Relaxed structures from a DFT study of the (20-25) twin boundary in WC-type TaN

They can include metastable forms and reference structures, such as a clean host or a free molecule. Learned potentials proposed many of the starting structures, and made any amorphous part.

One form of the boundary (46 N and 46 Ta atoms), relaxed in r2SCAN:
92
Lattice="2.9365 0 0 1.4683 13.9632 0 0 0 25.0841" pbc="T T T"
Ta 0.734 5.286 0.005
N 2.202 9.723 0.559
Ta 2.202 13.406 0.57
N 2.202 3.913 0.911
Ta 2.202 7.586 1.144
Ta 2.202 1.775 1.537
N 3.671 12.049 1.568
N 0.734 6.221 2.052
Ta 3.671 9.902 2.246
N 0.734 0.447 2.532
Ta 0.734 4.044 2.565
N 2.202 8.515 3.231
Ta 2.202 12.297 3.22
N 2.202 2.744 3.447
Ta 2.202 6.337 3.763
Ta 2.202 0.718 4.208
N 3.671 10.921 4.218
N 0.734 4.908 4.454
Ta 3.671 8.655 4.944
N 2.202 13.412 5.016
Ta 2.202 3.635 5.389
N 2.202 7.226 5.763
Ta 2.202 11.11 5.849
Ta 0.734 0.553 6.793
N 0.734 4.278 6.858
N 3.671 10.036 7.046
Ta 0.734 6.482 7.271
N 2.202 1.863 7.892
Ta 3.671 12.212 7.938
Ta 2.202 4.032 8.384
N 2.202 7.626 8.397
Ta 2.202 9.764 8.737
N 2.202 13.575 8.867
N 0.734 5.374 9.366
Ta 0.734 1.719 9.462
N 3.671 11.142 9.811
Ta 3.671 7.48 9.954
N 2.202 3.078 10.435
Ta 3.671 13.349 10.492
N 2.202 8.856 10.874
Ta 2.202 5.185 11.042
N 0.734 0.755 11.465
Ta 2.202 10.978 11.452
N 0.734 6.546 12.002
Ta 0.734 2.888 12.109
N 3.671 12.358 12.436
Ta 3.671 8.677 12.547
Ta 2.202 0.557 13.112
N 2.202 4.241 13.101
N 2.202 10.05 13.453
Ta 2.202 6.377 13.686
N 0.734 1.915 14.11
Ta 2.202 12.188 14.079
N 3.671 7.742 14.594
Ta 0.734 4.061 14.788
Ta 3.671 9.92 15.107
N 3.671 13.516 15.074
Ta 2.202 1.666 15.762
N 2.202 5.448 15.773
N 2.202 11.219 15.989
Ta 2.202 7.626 16.305
Ta 2.202 13.245 16.75
N 0.734 3.043 16.76
N 3.671 9.056 16.996
Ta 0.734 5.308 17.487
N 2.202 0.551 17.558
Ta 2.202 10.328 17.931
N 2.202 6.737 18.305
Ta 2.202 2.854 18.391
Ta 3.671 13.41 19.335
N 3.671 9.685 19.4
N 0.734 3.927 19.589
Ta 3.671 7.481 19.813
N 2.202 12.101 20.434
Ta 0.734 1.751 20.48
N 2.202 6.338 20.939
Ta 2.202 9.931 20.926
Ta 2.202 4.199 21.279
N 2.202 0.389 21.409
N 3.671 8.589 21.908
Ta 3.671 12.244 22.004
N 0.734 2.821 22.353
Ta 0.734 6.483 22.497
Ta 0.734 0.614 23.034
N 2.202 10.886 22.977
N 2.202 5.107 23.416
Ta 2.202 8.778 23.584
Ta 2.202 2.985 23.994
N 3.671 13.208 24.007
N 3.671 7.417 24.544
Ta 3.671 11.075 24.651
N 0.734 1.605 24.978

One form of the boundary (46 N and 46 Ta atoms), relaxed in r2SCAN:
92
Lattice="2.9365 0 0 1.4683 13.9632 0 0 0 25.1237" pbc="T T T"
Ta 2.937 12.325 0.004
N 2.937 2.793 0.545
Ta 2.937 6.474 0.599
N 1.468 10.95 0.929
Ta 2.937 0.66 1.126
N 1.468 5.112 1.575
Ta 1.468 8.808 1.591
N 2.937 13.269 2.026
Ta 1.468 2.962 2.238
N 2.937 7.469 2.574
Ta 2.937 11.109 2.575
N 2.937 1.593 3.211
Ta 2.937 5.331 3.23
N 1.468 9.807 3.579
Ta 1.468 13.378 3.749
N 1.468 3.955 4.232
Ta 1.468 7.692 4.25
N 2.937 12.048 4.397
Ta 1.468 1.723 4.935
N 2.937 6.358 5.042
Ta 2.937 10.273 5.322
N 2.937 0.291 5.76
Ta 2.937 4.151 5.864
Ta 2.937 7.403 6.816
N 2.937 11.455 6.924
N 1.468 3.073 7.074
Ta 2.937 13.496 7.235
N 1.468 8.769 7.932
Ta 1.468 5.191 8.006
N 2.937 0.621 8.414
Ta 1.468 10.968 8.354
Ta 2.937 2.756 8.772
N 2.937 6.524 8.94
N 2.937 12.299 9.395
Ta 2.937 8.64 9.493
N 1.468 4.117 9.873
Ta 1.468 0.453 9.965
N 1.468 10.005 10.451
Ta 1.468 6.313 10.554
N 2.937 1.831 10.892
Ta 1.468 12.109 11.043
Ta 2.937 3.946 11.509
N 2.937 7.685 11.51
N 2.937 13.475 12.003
Ta 2.937 9.816 12.128
N 1.468 5.326 12.503
Ta 1.468 1.638 12.565
N 1.468 11.171 13.106
Ta 1.468 7.489 13.16
N 2.937 3.013 13.491
Ta 1.468 13.303 13.688
N 2.937 8.851 14.137
Ta 2.937 5.155 14.153
N 1.468 0.694 14.588
Ta 2.937 11.002 14.8
Ta 1.468 2.854 15.137
N 1.468 6.494 15.136
Ta 1.468 8.633 15.791
N 1.468 12.37 15.772
N 2.937 4.157 16.141
Ta 2.937 0.585 16.311
Ta 2.937 6.271 16.812
N 2.937 10.008 16.793
N 1.468 1.915 16.959
Ta 2.937 12.24 17.497
N 1.468 7.605 17.604
Ta 1.468 3.69 17.884
N 1.468 13.672 18.322
Ta 1.468 9.812 18.426
Ta 1.468 6.56 19.378
N 1.468 2.508 19.486
N 2.937 10.89 19.636
Ta 1.468 0.468 19.797
N 2.937 5.194 20.494
Ta 2.937 8.772 20.568
Ta 2.937 2.995 20.915
N 1.468 13.342 20.976
Ta 1.468 11.207 21.334
N 1.468 7.439 21.502
N 1.468 1.664 21.957
Ta 1.468 5.323 22.055
N 2.937 9.846 22.435
Ta 2.937 13.51 22.527
N 2.937 3.958 23.012
Ta 2.937 7.65 23.116
N 1.468 12.133 23.454
Ta 2.937 1.854 23.605
N 1.468 6.278 24.072
Ta 1.468 10.017 24.071
N 1.468 0.489 24.565
Ta 1.468 4.147 24.69
N 2.937 8.637 25.065

One form of the boundary (46 N and 46 Ta atoms), relaxed in r2SCAN:
92
Lattice="2.9365 0 0 1.4683 13.9632 0 0 0 25.0841" pbc="T T T"
N 2.937 6.226 0.021
Ta 2.937 9.966 0.009
N 2.937 0.436 0.558
Ta 2.937 4.094 0.665
N 1.468 8.586 0.992
Ta 1.468 12.268 1.104
N 1.468 2.741 1.657
Ta 1.468 6.424 1.668
N 2.937 10.894 2.009
Ta 1.468 0.605 2.242
Ta 2.937 8.757 2.635
N 2.937 5.067 2.666
N 1.468 13.203 3.15
Ta 2.937 2.921 3.345
N 1.468 7.429 3.63
Ta 1.468 11.025 3.664
N 1.468 1.534 4.33
Ta 1.468 5.316 4.318
N 2.937 9.726 4.545
Ta 2.937 13.319 4.861
N 2.937 3.939 5.316
Ta 2.937 7.7 5.306
N 1.468 11.889 5.552
Ta 2.937 1.673 6.043
N 1.468 6.431 6.114
Ta 2.937 10.617 6.487
N 1.468 0.244 6.861
Ta 1.468 4.128 6.947
Ta 1.468 7.535 7.891
N 1.468 11.26 7.956
N 2.937 3.054 8.145
Ta 1.468 13.464 8.369
Ta 2.937 5.23 9.036
N 2.937 8.844 8.99
N 1.468 0.644 9.495
Ta 2.937 11.014 9.482
Ta 1.468 2.782 9.835
N 1.468 6.593 9.965
N 1.468 12.355 10.464
Ta 1.468 8.701 10.56
N 2.937 4.16 10.909
Ta 2.937 0.499 11.053
N 2.937 10.059 11.533
Ta 2.937 6.367 11.59
N 1.468 1.874 11.972
Ta 2.937 12.166 12.14
Ta 1.468 3.997 12.551
N 1.468 7.737 12.563
N 1.468 13.527 13.1
Ta 1.468 9.869 13.207
N 2.937 5.377 13.534
Ta 2.937 1.695 13.646
Ta 2.937 7.539 14.21
N 2.937 11.222 14.199
N 1.468 3.069 14.551
Ta 2.937 13.359 14.784
Ta 1.468 5.207 15.178
N 1.468 8.896 15.208
N 2.937 0.76 15.692
Ta 1.468 11.042 15.887
Ta 2.937 2.938 16.206
N 2.937 6.534 16.172
Ta 2.937 8.647 16.86
N 2.937 12.429 16.872
N 1.468 4.237 17.087
Ta 1.468 0.644 17.403
Ta 1.468 6.263 17.848
N 1.468 10.024 17.858
N 2.937 2.074 18.094
Ta 1.468 12.29 18.585
N 2.937 7.533 18.656
Ta 1.468 3.346 19.029
N 2.937 13.719 19.403
Ta 2.937 9.835 19.489
Ta 2.937 6.428 20.433
N 2.937 2.704 20.498
N 1.468 10.909 20.687
Ta 2.937 0.499 20.911
N 1.468 5.119 21.532
Ta 1.468 8.733 21.578
Ta 1.468 2.949 22.024
N 2.937 13.319 22.037
Ta 2.937 11.181 22.377
N 2.937 7.37 22.507
N 2.937 1.608 23.007
Ta 2.937 5.263 23.103
N 1.468 9.803 23.451
Ta 1.468 13.465 23.595
N 1.468 3.904 24.076
Ta 1.468 7.596 24.132
N 2.937 12.089 24.514
Ta 1.468 1.797 24.682

One form of the boundary (48 N and 48 Ta atoms), relaxed in r2SCAN:
96
Lattice="2.9365 0 0 1.4683 13.9632 0 0 0 26.0192" pbc="T T T"
N 2.937 0.113 0.202
Ta 2.937 3.761 0.307
N 1.468 8.265 0.643
Ta 1.468 11.958 0.771
N 1.468 2.415 1.296
Ta 1.468 6.09 1.297
N 2.937 10.589 1.698
Ta 1.468 0.292 1.9
N 2.937 4.74 2.311
Ta 2.937 8.413 2.276
N 1.468 12.891 2.838
Ta 2.937 2.616 2.986
N 1.468 7.074 3.112
Ta 1.468 10.731 3.376
N 1.468 1.24 3.958
Ta 1.468 4.959 3.973
N 2.937 9.387 4.192
Ta 2.937 13.04 4.558
Ta 1.468 8.024 4.942
N 2.937 3.676 5.019
N 1.468 11.667 5.311
Ta 2.937 1.372 5.66
Ta 2.937 5.93 6.192
N 1.468 9.379 6.623
Ta 2.937 10.846 6.65
N 1.468 0.099 6.665
Ta 1.468 3.512 6.918
N 1.468 5.751 7.695
Ta 1.468 7.889 8.02
N 1.468 11.666 8.016
Ta 1.468 13.75 8.367
N 2.937 3.474 8.527
N 2.937 9.194 9.126
Ta 2.937 5.521 9.166
N 1.468 0.965 9.521
Ta 2.937 11.358 9.581
Ta 1.468 3.115 10.038
N 1.468 6.896 10.104
N 1.468 12.672 10.573
Ta 1.468 9.028 10.674
Ta 2.937 0.809 11.124
N 2.937 4.507 11.086
N 2.937 10.386 11.634
Ta 2.937 6.684 11.72
N 1.468 2.182 12.1
Ta 2.937 12.495 12.245
Ta 1.468 4.318 12.704
N 1.468 8.064 12.668
N 1.468 13.85 13.212
Ta 1.468 10.202 13.316
N 2.937 5.698 13.653
Ta 2.937 2.005 13.78
Ta 2.937 7.873 14.306
N 2.937 11.548 14.306
N 1.468 3.374 14.708
Ta 2.937 13.672 14.909
Ta 1.468 5.55 15.285
N 1.468 9.223 15.321
N 2.937 1.072 15.848
Ta 1.468 11.348 15.996
N 2.937 6.889 16.122
Ta 2.937 3.232 16.386
Ta 2.937 9.005 16.982
N 2.937 12.723 16.968
N 1.468 4.576 17.202
Ta 1.468 0.923 17.568
Ta 2.937 5.94 17.952
N 1.468 10.287 18.029
N 2.937 2.296 18.32
Ta 1.468 12.592 18.669
Ta 1.468 8.033 19.201
N 2.937 4.584 19.632
Ta 1.468 3.118 19.659
N 2.937 13.864 19.675
Ta 2.937 10.451 19.927
N 2.937 8.212 20.704
N 2.937 2.297 21.026
Ta 2.937 6.075 21.029
Ta 2.937 0.213 21.376
N 1.468 10.489 21.536
N 1.468 4.769 22.136
Ta 1.468 8.443 22.176
N 2.937 12.998 22.531
Ta 1.468 2.605 22.591
Ta 2.937 10.849 23.048
N 2.937 7.067 23.113
N 2.937 1.291 23.582
Ta 2.937 4.935 23.684
N 1.468 9.457 24.095
Ta 1.468 13.154 24.134
N 1.468 3.577 24.644
Ta 1.468 7.279 24.729
N 2.937 11.781 25.109
Ta 1.468 1.468 25.255
N 2.937 5.899 25.678
Ta 2.937 9.645 25.714

The cleaved cell (46 N and 46 Ta atoms, net moment 0.9 μB), relaxed in r2SCAN:
92
Lattice="2.9365 0 0 1.4683 13.9632 0 0 0 38.0841" pbc="T T F"
Ta 0.735 0.485 6.645
N 0.735 4.51 6.624
Ta 0.735 6.344 7.065
Ta 3.671 12.17 7.54
N 2.203 1.827 7.596
Ta 2.203 3.977 8.04
N 2.203 7.687 8.108
Ta 2.203 9.775 8.526
N 2.203 13.526 8.553
N 0.735 5.373 9.085
Ta 0.735 1.691 9.185
N 3.671 11.179 9.54
Ta 3.671 7.497 9.692
N 2.203 3.065 10.142
Ta 3.671 13.32 10.186
N 2.203 8.868 10.623
Ta 2.203 5.182 10.744
N 0.735 0.731 11.173
Ta 2.203 10.99 11.177
N 0.735 6.54 11.722
Ta 0.735 2.88 11.815
N 3.671 12.365 12.15
Ta 3.671 8.678 12.28
Ta 2.203 0.551 12.821
N 2.203 4.235 12.807
N 2.203 10.051 13.18
Ta 2.203 6.37 13.403
N 0.735 1.91 13.817
Ta 2.203 12.188 13.8
N 3.671 7.736 14.316
Ta 0.735 4.055 14.499
Ta 3.671 9.92 14.832
N 3.671 13.517 14.787
Ta 2.203 1.665 15.471
N 2.203 5.44 15.488
N 2.203 11.22 15.71
Ta 2.203 7.618 16.024
N 0.735 3.039 16.476
Ta 2.203 13.25 16.465
N 3.671 9.048 16.714
Ta 0.735 5.299 17.202
N 2.203 0.558 17.269
Ta 2.203 10.323 17.645
N 2.203 6.725 18.025
Ta 2.203 2.842 18.11
Ta 3.671 13.426 19.045
N 3.671 9.678 19.112
N 0.735 3.915 19.315
Ta 3.671 7.467 19.535
N 2.203 12.104 20.136
Ta 0.735 1.753 20.209
Ta 2.203 9.923 20.631
N 2.203 6.319 20.662
Ta 2.203 4.184 21.014
N 2.203 0.393 21.133
N 3.671 8.573 21.61
Ta 3.671 12.248 21.704
N 0.735 2.812 22.1
Ta 0.735 6.463 22.223
N 2.203 10.881 22.666
Ta 0.735 0.618 22.76
N 2.203 5.092 23.159
Ta 2.203 8.762 23.281
Ta 2.203 2.978 23.747
N 3.671 13.211 23.714
N 3.671 7.397 24.251
Ta 3.671 11.071 24.325
N 0.735 1.601 24.74
Ta 0.735 5.276 24.841
N 2.203 9.714 25.292
Ta 2.203 13.402 25.36
N 2.203 3.905 25.773
Ta 2.203 7.573 25.933
N 3.671 12.048 26.31
Ta 2.203 1.753 26.392
N 0.735 6.215 26.884
Ta 3.671 9.897 26.961
N 0.735 0.425 27.384
Ta 0.735 4.067 27.434
N 2.203 8.55 27.892
Ta 2.203 12.253 27.959
N 2.203 2.68 28.26
Ta 2.203 6.433 28.648
N 3.671 10.913 28.864
Ta 2.203 0.554 29.118
N 0.735 5.033 29.476
Ta 3.671 8.739 29.704
Ta 2.203 3.638 29.926
N 2.203 13.252 29.852
N 2.203 7.603 30.375
Ta 2.203 11.2 30.609
N 3.671 10.336 31.46

The cleaved cell (46 N and 46 Ta atoms, net moment 2.1 μB), relaxed in r2SCAN:
92
Lattice="2.9365 0 0 1.4683 13.9632 0 0 0 38.0841" pbc="T T F"
Ta 0.733 0.567 7.064
N 0.733 4.509 7.064
Ta 0.733 6.337 7.507
N 3.67 10.272 7.527
Ta 3.67 12.176 7.939
N 2.202 1.855 8.05
Ta 2.202 3.983 8.49
N 2.201 7.634 8.575
Ta 2.202 9.758 8.902
N 2.201 13.55 8.979
N 0.733 5.354 9.534
Ta 0.733 1.7 9.63
N 3.67 11.183 9.993
Ta 3.67 7.478 10.13
N 2.201 3.061 10.591
Ta 3.67 13.323 10.613
N 2.201 8.864 11.043
Ta 2.201 5.172 11.192
N 0.733 0.73 11.612
Ta 2.201 10.99 11.609
N 0.733 6.531 12.165
Ta 0.733 2.875 12.261
N 3.67 12.365 12.585
Ta 3.67 8.676 12.705
Ta 2.201 0.545 13.255
N 2.201 4.229 13.254
N 2.201 10.047 13.612
Ta 2.201 6.368 13.84
Ta 2.201 12.182 14.231
N 0.733 1.902 14.258
N 3.67 7.733 14.751
Ta 0.733 4.051 14.94
N 3.67 13.51 15.223
Ta 3.67 9.913 15.262
Ta 2.201 1.659 15.909
N 2.201 5.437 15.927
N 2.201 11.213 16.141
Ta 2.201 7.613 16.459
N 0.733 3.034 16.915
Ta 2.201 13.241 16.9
N 3.669 9.042 17.147
Ta 0.733 5.295 17.641
N 2.201 0.551 17.704
Ta 2.201 10.315 18.076
Ta 2.201 2.838 18.546
N 2.201 6.723 18.461
N 3.67 9.676 19.546
Ta 3.669 13.428 19.482
N 0.733 3.915 19.752
Ta 3.67 7.468 19.97
Ta 0.733 1.755 20.646
N 2.201 12.107 20.574
N 2.201 6.321 21.099
Ta 2.201 9.926 21.066
Ta 2.201 4.186 21.45
N 2.201 0.394 21.571
N 3.67 8.576 22.048
Ta 3.67 12.25 22.14
N 0.733 2.815 22.539
Ta 0.733 6.466 22.659
N 2.201 10.883 23.104
Ta 0.733 0.62 23.197
N 2.201 5.095 23.598
Ta 2.201 8.765 23.718
Ta 2.201 2.981 24.183
N 3.67 13.212 24.153
N 3.669 7.4 24.692
Ta 3.67 11.074 24.762
N 0.733 1.602 25.177
Ta 0.732 5.278 25.276
N 2.203 9.716 25.736
Ta 2.202 13.404 25.796
N 2.2 3.907 26.21
Ta 2.201 7.578 26.368
Ta 2.201 1.754 26.825
N 3.671 12.044 26.752
N 0.731 6.222 27.328
Ta 3.67 9.9 27.4
N 0.733 0.419 27.821
Ta 0.731 4.068 27.868
N 2.202 8.561 28.329
Ta 2.201 12.247 28.395
N 2.199 2.679 28.696
Ta 2.196 6.42 29.076
N 3.661 10.916 29.351
Ta 2.202 0.565 29.546
N 0.734 5.027 29.896
Ta 3.667 8.744 30.125
N 2.207 13.246 30.287
Ta 2.202 3.614 30.377
N 2.232 7.597 30.788
Ta 2.344 11.341 31.02
